Relaxed structures from a DFT study of the reaction SiH4* → SiH3* + H* on Ru(0001) precovered with 11.8 Si per nm²

They can include metastable forms and reference structures, such as a clean host or a free molecule. Learned potentials proposed many of the starting structures, and made any amorphous part.

A slab (Ru64Si12), relaxed in rev-vdW-DF2 with the first 32 atoms held:
76
Lattice="10.8425 0 0 -5.4212 9.3898 0 0 0 25" pbc="T T F"
Ru 0 1.565 6
Ru 2.711 1.565 6
Ru 5.421 1.565 6
Ru 8.132 1.565 6
Ru -1.355 3.912 6
Ru 1.355 3.912 6
Ru 4.066 3.912 6
Ru 6.777 3.912 6
Ru -2.711 6.26 6
Ru 0 6.26 6
Ru 2.711 6.26 6
Ru 5.421 6.26 6
Ru -4.066 8.607 6
Ru -1.355 8.607 6
Ru 1.355 8.607 6
Ru 4.066 8.607 6
Ru 1.355 0.783 8.138
Ru 4.066 0.783 8.138
Ru 6.777 0.783 8.138
Ru 9.487 0.783 8.138
Ru 0 3.13 8.138
Ru 2.711 3.13 8.138
Ru 5.421 3.13 8.138
Ru 8.132 3.13 8.138
Ru -1.355 5.477 8.138
Ru 1.355 5.477 8.138
Ru 4.066 5.477 8.138
Ru 6.777 5.477 8.138
Ru -2.711 7.825 8.138
Ru 0 7.825 8.138
Ru 2.711 7.825 8.138
Ru 5.421 7.825 8.138
Ru 0.019 1.569 10.224
Ru 2.715 1.567 10.241
Ru 8.116 1.58 10.22
Ru -1.356 3.9 10.234
Ru 1.365 3.918 10.203
Ru 6.77 3.894 10.221
Ru -2.71 6.263 10.218
Ru 0.011 6.268 10.241
Ru 4.086 8.591 10.219
Ru 5.437 1.557 10.265
Ru 4.08 3.935 10.266
Ru 2.737 6.243 10.267
Ru 5.383 6.268 10.26
Ru -4.08 8.595 10.254
Ru -1.335 8.594 10.253
Ru 1.357 8.603 10.296
Ru 4.052 0.774 12.348
Ru 9.482 0.834 12.265
Ru 2.668 3.119 12.344
Ru -1.379 5.465 12.315
Ru 6.794 5.459 12.308
Ru 1.372 0.793 12.391
Ru 0.017 3.106 12.36
Ru 5.423 3.113 12.394
Ru 8.154 3.153 12.443
Ru 1.325 5.449 12.353
Ru -2.713 7.817 12.364
Ru 2.748 7.832 12.406
Ru 6.799 0.809 12.452
Ru 5.42 7.849 12.543
Ru -0.003 7.811 12.563
Ru 4.072 5.455 12.932
Si 5.36 1.466 14.331
Si -1.278 2.265 14.293
Si 1.428 2.318 14.324
Si -2.72 4.831 14.296
Si -0.226 6.035 14.334
Si 4.062 9.045 14.332
Si 3.928 3.487 14.362
Si 5.916 6.239 14.394
Si 2.297 6.312 14.365
Si -3.993 8.683 14.401
Si -1.444 8.659 14.361
Si 1.574 8.686 14.432
